Relaxed structures from a DFT study of an adlayer of CN on Ru(10-11)

They can include metastable forms and reference structures, such as a clean host or a free molecule. Learned potentials proposed many of the starting structures, and made any amorphous part.

A slab (C10N10Ru56), relaxed in rev-vdW-DF2 with the first 28 atoms held:
76
Lattice="9.7555 0 0 -4.8777 9.4871 0 0 0 22.5" pbc="T T F"
Ru 3.493 0 6
Ru 8.371 1.355 6
Ru 3.493 2.711 6
Ru -1.385 4.066 6
Ru 3.493 5.421 6
Ru -1.385 6.777 6
Ru 3.493 8.132 6
Ru 0.866 0 6.343
Ru 5.743 1.355 6.343
Ru 0.866 2.711 6.343
Ru 5.744 4.066 6.343
Ru 0.866 5.421 6.343
Ru 5.744 6.777 6.343
Ru 0.866 8.132 6.343
Ru 7.241 0 8.058
Ru 2.363 1.355 8.058
Ru 7.241 2.711 8.058
Ru 2.363 4.066 8.058
Ru -2.515 5.421 8.058
Ru 2.363 6.777 8.058
Ru -2.515 8.132 8.058
Ru 4.614 0 8.401
Ru -0.264 1.355 8.401
Ru 4.614 2.711 8.401
Ru -0.264 4.066 8.401
Ru 4.614 5.421 8.401
Ru -0.264 6.777 8.401
Ru 4.614 8.132 8.401
Ru 6.096 1.356 10.095
Ru 1.22 2.723 10.145
Ru 1.221 5.414 10.145
Ru 6.096 6.783 10.094
Ru 1.224 8.138 10.119
Ru -3.652 9.486 10.117
Ru 6.101 4.069 10.156
Ru 3.469 4.068 10.433
Ru 8.34 0.009 10.466
Ru 3.469 1.358 10.465
Ru 8.334 2.687 10.474
Ru -1.421 5.449 10.474
Ru 3.471 6.781 10.465
Ru -1.416 8.126 10.464
Ru 5.018 8.153 12.118
Ru 0.14 9.472 12.121
Ru 0.154 1.38 12.228
Ru 4.967 2.686 12.182
Ru 0.153 4.069 12.236
Ru 4.967 5.455 12.185
Ru 0.152 6.768 12.224
Ru 2.401 0.035 12.495
Ru 2.402 8.107 12.493
Ru 7.275 1.35 12.565
Ru 2.391 2.692 12.608
Ru 2.39 5.449 12.609
Ru -2.481 6.789 12.562
Ru 7.256 4.071 12.677
C -1.228 2.708 13.444
C 4.037 4.07 13.354
C -1.224 5.432 13.443
C -1.252 8.191 13.384
C 3.631 9.434 13.382
C 5.472 1.568 13.794
C 5.478 6.559 13.8
N -0.075 8.207 13.848
N 4.808 9.418 13.844
N -0.057 2.702 13.931
N -0.055 5.439 13.932
C 2.533 1.44 14.144
N 2.991 4.071 14.086
C 2.535 6.704 14.143
C 6.668 4.069 14.594
N 6.137 1.202 14.725
N 6.133 6.939 14.731
N 2.617 0.624 15.003
N 2.618 7.517 15.005
N 6.364 4.064 15.726

A slab (C10N10Ru56), relaxed in rev-vdW-DF2 with the first 28 atoms held:
76
Lattice="9.7555 0 0 -4.8777 9.4871 0 0 0 22.5" pbc="T T F"
Ru 3.493 0 6
Ru 8.371 1.355 6
Ru 3.493 2.711 6
Ru -1.385 4.066 6
Ru 3.493 5.421 6
Ru -1.385 6.777 6
Ru 3.493 8.132 6
Ru 0.866 0 6.343
Ru 5.743 1.355 6.343
Ru 0.866 2.711 6.343
Ru 5.744 4.066 6.343
Ru 0.866 5.421 6.343
Ru 5.744 6.777 6.343
Ru 0.866 8.132 6.343
Ru 7.241 0 8.058
Ru 2.363 1.355 8.058
Ru 7.241 2.711 8.058
Ru 2.363 4.066 8.058
Ru -2.515 5.421 8.058
Ru 2.363 6.777 8.058
Ru -2.515 8.132 8.058
Ru 4.614 0 8.401
Ru -0.264 1.355 8.401
Ru 4.614 2.711 8.401
Ru -0.264 4.066 8.401
Ru 4.614 5.421 8.401
Ru -0.264 6.777 8.401
Ru 4.614 8.132 8.401
Ru 6.094 1.355 10.096
Ru 1.22 2.721 10.147
Ru 1.22 5.42 10.146
Ru 6.096 6.783 10.095
Ru 1.208 8.143 10.097
Ru -3.65 9.484 10.117
Ru 6.099 4.068 10.157
Ru 8.348 0.014 10.46
Ru 3.468 1.362 10.468
Ru 8.332 2.686 10.475
Ru 3.461 4.078 10.453
Ru -1.427 5.444 10.469
Ru 3.468 6.783 10.472
Ru -1.414 8.124 10.468
Ru 5.021 8.151 12.117
Ru 0.149 9.463 12.121
Ru 0.152 1.375 12.233
Ru 4.976 2.685 12.193
Ru 0.154 4.045 12.223
Ru 4.978 5.457 12.19
Ru 0.151 6.79 12.21
Ru 2.403 0.029 12.495
Ru 2.408 8.091 12.497
Ru 7.276 1.333 12.56
Ru 2.394 2.676 12.598
Ru 2.371 5.47 12.589
Ru -2.475 6.786 12.568
Ru 7.267 4.069 12.679
C 4.045 4.082 13.342
C -1.229 2.697 13.445
C -1.196 5.429 13.433
C -1.244 8.191 13.391
C 3.62 9.386 13.412
C 5.483 1.573 13.804
C 5.486 6.548 13.808
N -0.06 2.696 13.935
N -0.013 5.44 13.891
N -0.072 8.212 13.865
N 4.803 9.421 13.852
N 2.97 4.086 14.03
C 2.529 1.439 14.146
C 2.579 6.995 14.194
C 6.686 4.065 14.6
N 6.144 1.185 14.728
N 6.16 6.939 14.723
N 2.612 0.62 15.003
N 2.693 6.687 15.328
N 6.389 4.057 15.733

A slab (C10N10Ru56), relaxed in rev-vdW-DF2 with the first 28 atoms held:
76
Lattice="9.7555 0 0 -4.8777 9.4871 0 0 0 22.5" pbc="T T F"
Ru 3.493 0 6
Ru 8.371 1.355 6
Ru 3.493 2.711 6
Ru -1.385 4.066 6
Ru 3.493 5.421 6
Ru -1.385 6.777 6
Ru 3.493 8.132 6
Ru 0.866 0 6.343
Ru 5.743 1.355 6.343
Ru 0.866 2.711 6.343
Ru 5.744 4.066 6.343
Ru 0.866 5.421 6.343
Ru 5.744 6.777 6.343
Ru 0.866 8.132 6.343
Ru 7.241 0 8.058
Ru 2.363 1.355 8.058
Ru 7.241 2.711 8.058
Ru 2.363 4.066 8.058
Ru -2.515 5.421 8.058
Ru 2.363 6.777 8.058
Ru -2.515 8.132 8.058
Ru 4.614 0 8.401
Ru -0.264 1.355 8.401
Ru 4.614 2.711 8.401
Ru -0.264 4.066 8.401
Ru 4.614 5.421 8.401
Ru -0.264 6.777 8.401
Ru 4.614 8.132 8.401
Ru 6.107 1.367 10.149
Ru 1.229 2.705 10.146
Ru 6.117 4.082 10.067
Ru 1.239 5.432 10.126
Ru 6.099 6.779 10.136
Ru 1.238 8.128 10.129
Ru -3.64 9.478 10.068
Ru 3.47 1.341 10.446
Ru 8.35 2.729 10.449
Ru 8.351 0.003 10.465
Ru 3.474 4.071 10.463
Ru -1.406 5.415 10.458
Ru 3.458 6.779 10.476
Ru -1.408 8.142 10.458
Ru 4.998 0 12.184
Ru 0.134 1.364 12.159
Ru 5.012 2.712 12.158
Ru 0.121 4.073 12.188
Ru 4.99 5.393 12.175
Ru 0.141 6.782 12.244
Ru 4.989 8.169 12.177
Ru 2.357 0.001 12.549
Ru 2.368 5.361 12.545
Ru 7.261 1.33 12.563
Ru 2.383 2.743 12.563
Ru 7.235 4.074 12.551
Ru 2.369 8.2 12.552
Ru -2.521 6.782 12.674
C 4.05 6.781 13.31
C 4.093 1.439 13.357
C -0.787 2.638 13.357
C -1.275 5.423 13.443
C -1.266 8.137 13.437
C 5.345 4.118 13.823
C -4.411 9.427 13.824
N -0.1 5.368 13.905
N 2.942 6.778 13.94
N -0.096 8.196 13.91
N 3.025 1.34 14.03
N 7.9 2.736 14.031
C 7.174 0.201 14.212
C 2.288 3.874 14.21
C -3.136 6.785 14.585
N 0.439 0.164 14.994
N 5.313 3.932 14.999
N 2.267 4.319 15.305
N 2.278 9.237 15.304
N -3.436 6.786 15.716

A slab (C11N11Ru56), relaxed in rev-vdW-DF2 with the first 28 atoms held:
78
Lattice="9.7555 0 0 -4.8777 9.4871 0 0 0 22.5" pbc="T T F"
Ru 3.493 0 6
Ru 8.371 1.355 6
Ru 3.493 2.711 6
Ru -1.385 4.066 6
Ru 3.493 5.421 6
Ru -1.385 6.777 6
Ru 3.493 8.132 6
Ru 0.866 0 6.343
Ru 5.743 1.355 6.343
Ru 0.866 2.711 6.343
Ru 5.744 4.066 6.343
Ru 0.866 5.421 6.343
Ru 5.744 6.777 6.343
Ru 0.866 8.132 6.343
Ru 7.241 0 8.058
Ru 2.363 1.355 8.058
Ru 7.241 2.711 8.058
Ru 2.363 4.066 8.058
Ru -2.515 5.421 8.058
Ru 2.363 6.777 8.058
Ru -2.515 8.132 8.058
Ru 4.614 0 8.401
Ru -0.264 1.355 8.401
Ru 4.614 2.711 8.401
Ru -0.264 4.066 8.401
Ru 4.614 5.421 8.401
Ru -0.264 6.777 8.401
Ru 4.614 8.132 8.401
Ru 1.215 0.002 10.135
Ru 6.095 1.351 10.116
Ru 1.219 2.722 10.112
Ru 6.107 4.064 10.139
Ru 1.231 5.431 10.139
Ru 6.096 6.773 10.113
Ru 1.218 8.142 10.119
Ru 3.473 1.378 10.447
Ru -1.404 8.116 10.446
Ru 8.336 0.004 10.5
Ru 8.343 2.701 10.47
Ru 3.459 4.072 10.458
Ru -1.421 5.423 10.455
Ru 3.465 6.792 10.472
Ru 4.961 0.006 12.148
Ru 4.997 2.738 12.133
Ru 0.117 6.76 12.131
Ru 0.183 1.292 12.224
Ru 0.155 4.135 12.221
Ru 5.036 5.364 12.228
Ru 5.061 8.208 12.227
Ru 2.372 2.682 12.481
Ru -2.503 6.821 12.482
Ru 2.435 0.007 12.634
Ru 7.305 1.382 12.594
Ru 7.297 4.066 12.633
Ru 2.419 5.431 12.637
Ru 2.427 8.119 12.594
C -1.149 2.696 13.398
C 3.563 3.981 13.4
C -1.317 5.516 13.399
C 3.727 6.8 13.399
C 8.484 0.006 13.492
C 5.439 1.298 13.701
C 0.562 8.188 13.7
N 0.034 2.737 13.852
N 4.738 3.962 13.861
N -0.141 5.534 13.858
N 4.91 6.762 13.854
N 9.663 0.005 13.952
C 2.625 1.264 14.143
C -2.251 8.239 14.143
N 6.126 1.419 14.687
C 7.125 4.147 14.657
C 2.244 5.356 14.66
N 1.248 8.081 14.688
N 2.687 2.035 15.044
N -2.19 7.46 15.038
N 7.146 4.208 15.826
N 2.263 5.296 15.829

A slab (C11N11Ru56), relaxed in rev-vdW-DF2 with the first 28 atoms held:
78
Lattice="9.7555 0 0 -4.8777 9.4871 0 0 0 22.5" pbc="T T F"
Ru 3.493 0 6
Ru 8.371 1.355 6
Ru 3.493 2.711 6
Ru -1.385 4.066 6
Ru 3.493 5.421 6
Ru -1.385 6.777 6
Ru 3.493 8.132 6
Ru 0.866 0 6.343
Ru 5.743 1.355 6.343
Ru 0.866 2.711 6.343
Ru 5.744 4.066 6.343
Ru 0.866 5.421 6.343
Ru 5.744 6.777 6.343
Ru 0.866 8.132 6.343
Ru 7.241 0 8.058
Ru 2.363 1.355 8.058
Ru 7.241 2.711 8.058
Ru 2.363 4.066 8.058
Ru -2.515 5.421 8.058
Ru 2.363 6.777 8.058
Ru -2.515 8.132 8.058
Ru 4.614 0 8.401
Ru -0.264 1.355 8.401
Ru 4.614 2.711 8.401
Ru -0.264 4.066 8.401
Ru 4.614 5.421 8.401
Ru -0.264 6.777 8.401
Ru 4.614 8.132 8.401
Ru 1.222 2.711 10.135
Ru 6.093 4.056 10.147
Ru 1.206 5.431 10.104
Ru 6.106 6.787 10.125
Ru 1.227 8.133 10.127
Ru -3.654 9.485 10.054
Ru 6.109 1.364 10.173
Ru 8.346 2.708 10.447
Ru 3.478 9.466 10.44
Ru 3.479 1.348 10.465
Ru 3.471 4.093 10.476
Ru -1.414 5.446 10.484
Ru 3.448 6.765 10.461
Ru -1.409 8.138 10.459
Ru 0.09 1.291 12.143
Ru 0.076 4.092 12.084
Ru 5.004 8.14 12.133
Ru 5.001 0.09 12.242
Ru 5.038 5.375 12.233
Ru 0.127 6.759 12.239
Ru 5.042 2.729 12.276
Ru 2.346 0.018 12.474
Ru 2.387 5.442 12.52
Ru -2.498 6.755 12.486
Ru 2.39 8.206 12.479
Ru 2.33 2.736 12.626
Ru 7.278 1.413 12.8
Ru 7.322 4.107 12.783
C 3.609 6.844 13.328
C -0.818 2.532 13.357
C 3.576 4.087 13.426
C -1.363 8.147 13.374
C 3.487 1.347 13.451
C 0.645 0.088 13.817
N 4.775 6.839 13.818
N -0.182 8.17 13.824
N 4.643 1.326 13.942
N 4.733 4.11 13.933
C 0.801 5.885 13.923
N -0.674 3.644 13.96
C 7.373 0.027 14.191
C -2.448 5.474 14.224
C 6.85 2.387 14.516
C 1.824 2.744 14.576
N 1.43 5.645 14.905
N -2.382 6.346 15.028
N 2.504 8.605 14.96
N -4.218 9.427 15
N 6.761 2.829 15.603
N 1.647 2.702 15.732

A slab (C11N11Ru56), relaxed in rev-vdW-DF2 with the first 28 atoms held:
78
Lattice="9.7555 0 0 -4.8777 9.4871 0 0 0 22.5" pbc="T T F"
Ru 3.493 0 6
Ru 8.371 1.355 6
Ru 3.493 2.711 6
Ru -1.385 4.066 6
Ru 3.493 5.421 6
Ru -1.385 6.777 6
Ru 3.493 8.132 6
Ru 0.866 0 6.343
Ru 5.743 1.355 6.343
Ru 0.866 2.711 6.343
Ru 5.744 4.066 6.343
Ru 0.866 5.421 6.343
Ru 5.744 6.777 6.343
Ru 0.866 8.132 6.343
Ru 7.241 0 8.058
Ru 2.363 1.355 8.058
Ru 7.241 2.711 8.058
Ru 2.363 4.066 8.058
Ru -2.515 5.421 8.058
Ru 2.363 6.777 8.058
Ru -2.515 8.132 8.058
Ru 4.614 0 8.401
Ru -0.264 1.355 8.401
Ru 4.614 2.711 8.401
Ru -0.264 4.066 8.401
Ru 4.614 5.421 8.401
Ru -0.264 6.777 8.401
Ru 4.614 8.132 8.401
Ru 1.223 2.711 10.133
Ru 1.21 5.427 10.095
Ru 6.107 6.784 10.126
Ru 1.225 8.127 10.132
Ru -3.65 9.482 10.057
Ru 6.109 1.366 10.17
Ru 6.098 4.059 10.154
Ru 8.347 2.71 10.446
Ru 3.473 9.467 10.441
Ru 3.477 1.347 10.467
Ru 3.478 4.081 10.474
Ru -1.412 5.448 10.48
Ru 3.459 6.773 10.458
Ru -1.404 8.138 10.468
Ru 0.092 1.284 12.142
Ru 0.071 4.104 12.086
Ru 5.004 8.131 12.136
Ru 5.003 0.09 12.243
Ru 5.025 5.381 12.231
Ru 0.132 6.781 12.211
Ru 5.03 2.738 12.278
Ru 2.35 0.012 12.478
Ru 2.353 5.464 12.521
Ru -2.494 6.756 12.492
Ru 2.39 8.21 12.481
Ru 2.324 2.74 12.615
Ru 7.276 1.419 12.784
Ru 7.317 4.106 12.8
C -0.811 2.531 13.347
C 3.586 6.828 13.349
C 3.489 1.353 13.443
C -1.344 8.137 13.377
C 3.517 4.129 13.451
C 0.649 0.1 13.821
N 4.76 6.843 13.816
N -0.158 8.155 13.813
N 4.641 1.328 13.944
N 4.692 4.116 13.916
N -0.673 3.643 13.954
C 1.055 5.773 14.055
C 7.382 0.044 14.185
C -2.46 5.483 14.229
C 6.83 2.434 14.474
C 1.84 2.777 14.574
N -2.415 6.377 15.011
N 2.528 8.621 14.952
N -4.186 9.44 15.002
N 0.743 5.844 15.193
N 6.742 2.876 15.563
N 1.688 2.793 15.734

A slab (C11N11Ru56), relaxed in rev-vdW-DF2 with the first 28 atoms held:
78
Lattice="9.7555 0 0 -4.8777 9.4871 0 0 0 22.5" pbc="T T F"
Ru 3.493 0 6
Ru 8.371 1.355 6
Ru 3.493 2.711 6
Ru -1.385 4.066 6
Ru 3.493 5.421 6
Ru -1.385 6.777 6
Ru 3.493 8.132 6
Ru 0.866 0 6.343
Ru 5.743 1.355 6.343
Ru 0.866 2.711 6.343
Ru 5.744 4.066 6.343
Ru 0.866 5.421 6.343
Ru 5.744 6.777 6.343
Ru 0.866 8.132 6.343
Ru 7.241 0 8.058
Ru 2.363 1.355 8.058
Ru 7.241 2.711 8.058
Ru 2.363 4.066 8.058
Ru -2.515 5.421 8.058
Ru 2.363 6.777 8.058
Ru -2.515 8.132 8.058
Ru 4.614 0 8.401
Ru -0.264 1.355 8.401
Ru 4.614 2.711 8.401
Ru -0.264 4.066 8.401
Ru 4.614 5.421 8.401
Ru -0.264 6.777 8.401
Ru 4.614 8.132 8.401
Ru 6.134 1.352 10.101
Ru 1.236 2.721 10.087
Ru 6.104 6.777 10.091
Ru 1.268 8.155 10.104
Ru -3.661 9.481 10.08
Ru 6.128 4.051 10.158
Ru 1.255 5.434 10.158
Ru 3.452 4.054 10.448
Ru -1.426 5.43 10.428
Ru -1.406 8.13 10.423
Ru 3.458 1.357 10.463
Ru 8.354 2.69 10.46
Ru 3.48 6.804 10.454
Ru 3.485 9.486 10.476
Ru 5.045 0.001 12.091
Ru 5.001 2.697 12.129
Ru 0.111 6.802 12.112
Ru 0.101 1.389 12.193
Ru 0.073 4.042 12.185
Ru 4.932 5.407 12.193
Ru 5.017 8.125 12.274
Ru 2.414 0.067 12.508
Ru 2.343 2.675 12.536
Ru -2.495 6.846 12.558
Ru 7.205 1.44 12.672
Ru 2.334 8.084 12.658
Ru 7.133 4.139 12.867
Ru 2.216 5.408 12.862
C 4.041 3.987 13.305
C -0.818 5.44 13.278
C -1.116 8.287 13.344
C 8.909 0.055 13.357
C 4.011 6.697 13.378
C -0.709 2.74 13.479
C 5.355 1.488 13.839
N 0.046 8.106 13.833
N 7.84 0.011 14.045
N 3.024 3.88 14.058
N -1.786 5.643 14.085
C -3.707 7.829 14.096
C 2.099 1.162 14.168
N 7.992 2.707 14.177
N 3.04 6.834 14.186
C 6.019 4.332 14.545
C 1.134 5.315 14.567
N 5.077 1.32 14.982
N 1.809 1.595 15.232
N -3.67 7.848 15.278
N 5.526 4.485 15.598
N 0.663 5.251 15.638

A slab (C14N14Ru56), relaxed in rev-vdW-DF2 with the first 28 atoms held:
84
Lattice="9.7555 0 0 -4.8777 9.4871 0 0 0 22.5" pbc="T T F"
Ru 3.493 0 6
Ru 8.371 1.355 6
Ru 3.493 2.711 6
Ru -1.385 4.066 6
Ru 3.493 5.421 6
Ru -1.385 6.777 6
Ru 3.493 8.132 6
Ru 0.866 0 6.343
Ru 5.743 1.355 6.343
Ru 0.866 2.711 6.343
Ru 5.744 4.066 6.343
Ru 0.866 5.421 6.343
Ru 5.744 6.777 6.343
Ru 0.866 8.132 6.343
Ru 7.241 0 8.058
Ru 2.363 1.355 8.058
Ru 7.241 2.711 8.058
Ru 2.363 4.066 8.058
Ru -2.515 5.421 8.058
Ru 2.363 6.777 8.058
Ru -2.515 8.132 8.058
Ru 4.614 0 8.401
Ru -0.264 1.355 8.401
Ru 4.614 2.711 8.401
Ru -0.264 4.066 8.401
Ru 4.614 5.421 8.401
Ru -0.264 6.777 8.401
Ru 4.614 8.132 8.401
Ru 1.243 0.004 10.128
Ru 6.121 1.36 10.129
Ru 1.243 2.715 10.129
Ru 6.121 4.07 10.128
Ru 1.243 5.426 10.129
Ru 6.12 6.781 10.129
Ru 1.243 8.136 10.129
Ru 8.341 0.007 10.442
Ru 3.465 1.362 10.443
Ru 8.342 2.717 10.443
Ru 3.463 4.073 10.442
Ru -1.414 5.428 10.442
Ru 3.465 6.784 10.443
Ru -1.414 8.139 10.442
Ru 5.013 0.008 12.166
Ru 0.136 1.359 12.169
Ru 5.013 2.73 12.17
Ru 0.135 4.083 12.167
Ru 5.013 5.423 12.167
Ru 0.136 6.788 12.171
Ru 5.013 8.154 12.168
Ru 2.397 0.007 12.678
Ru 7.272 1.363 12.683
Ru 2.394 2.717 12.684
Ru 7.275 4.073 12.679
Ru 2.396 5.429 12.68
Ru -2.484 6.784 12.685
Ru 2.396 8.138 12.681
C 3.701 1.365 13.348
C -1.176 2.719 13.346
C 3.703 6.785 13.344
C 8.571 0.009 13.359
C 3.694 4.074 13.358
C -1.181 5.431 13.354
C -1.18 8.14 13.353
N 9.726 0.01 13.869
N 4.855 1.365 13.857
N -0.022 2.721 13.856
N 4.848 4.076 13.868
N -0.027 5.431 13.864
N 4.858 6.787 13.853
N -0.026 8.143 13.863
C 2.284 0.005 14.689
C 7.162 1.361 14.693
C 2.285 2.713 14.694
C 7.162 4.069 14.69
C 2.285 5.428 14.691
C -2.593 6.781 14.695
C 2.285 8.133 14.691
N 2.314 0.001 15.866
N 7.19 1.357 15.87
N 2.312 2.713 15.871
N 7.192 4.068 15.866
N 2.314 5.422 15.867
N -2.567 6.778 15.872
N 2.314 8.134 15.868

A slab (C14N14Ru56), relaxed in rev-vdW-DF2 with the first 28 atoms held:
84
Lattice="9.7555 0 0 -4.8777 9.4871 0 0 0 22.5" pbc="T T F"
Ru 3.493 0 6
Ru 8.371 1.355 6
Ru 3.493 2.711 6
Ru -1.385 4.066 6
Ru 3.493 5.421 6
Ru -1.385 6.777 6
Ru 3.493 8.132 6
Ru 0.866 0 6.343
Ru 5.743 1.355 6.343
Ru 0.866 2.711 6.343
Ru 5.744 4.066 6.343
Ru 0.866 5.421 6.343
Ru 5.744 6.777 6.343
Ru 0.866 8.132 6.343
Ru 7.241 0 8.058
Ru 2.363 1.355 8.058
Ru 7.241 2.711 8.058
Ru 2.363 4.066 8.058
Ru -2.515 5.421 8.058
Ru 2.363 6.777 8.058
Ru -2.515 8.132 8.058
Ru 4.614 0 8.401
Ru -0.264 1.355 8.401
Ru 4.614 2.711 8.401
Ru -0.264 4.066 8.401
Ru 4.614 5.421 8.401
Ru -0.264 6.777 8.401
Ru 4.614 8.132 8.401
Ru 1.264 0.002 10.12
Ru 6.142 1.358 10.119
Ru 1.264 2.713 10.12
Ru 6.142 4.068 10.119
Ru 1.264 5.424 10.119
Ru 6.141 6.779 10.12
Ru 1.264 8.134 10.12
Ru 8.335 0 10.435
Ru 3.457 1.355 10.435
Ru 8.335 2.71 10.435
Ru 3.457 4.066 10.435
Ru -1.42 5.421 10.435
Ru 3.457 6.776 10.435
Ru -1.42 8.132 10.435
Ru 4.931 0.007 12.107
Ru 0.054 1.362 12.107
Ru 4.931 2.718 12.107
Ru 0.054 4.073 12.107
Ru 4.931 5.428 12.107
Ru 0.054 6.784 12.107
Ru 4.931 8.139 12.107
Ru 2.26 0.009 12.869
Ru 7.138 1.365 12.87
Ru 2.26 2.72 12.87
Ru 7.138 4.075 12.87
Ru 2.26 5.431 12.87
Ru -2.617 6.786 12.87
Ru 2.26 8.141 12.87
C 8.995 0.008 13.328
C 4.119 1.363 13.329
C -0.76 2.718 13.329
C 4.118 4.073 13.329
C -0.76 5.429 13.329
C 4.117 6.784 13.328
C -0.76 8.139 13.329
N 8.045 0.009 14.172
N 3.168 1.365 14.172
N 8.046 2.72 14.172
N 3.168 4.075 14.172
N -1.71 5.431 14.172
N 3.168 6.786 14.172
N -1.71 8.141 14.172
C 1.2 0.011 14.57
C 6.077 1.367 14.571
C 1.2 2.722 14.57
C 6.077 4.078 14.57
C 1.2 5.432 14.57
C 6.078 6.788 14.57
C 1.2 8.143 14.57
N 0.771 0.012 15.668
N 5.648 1.367 15.668
N 0.771 2.722 15.668
N 5.648 4.078 15.668
N 0.771 5.433 15.668
N 5.649 6.789 15.668
N 0.771 8.143 15.668
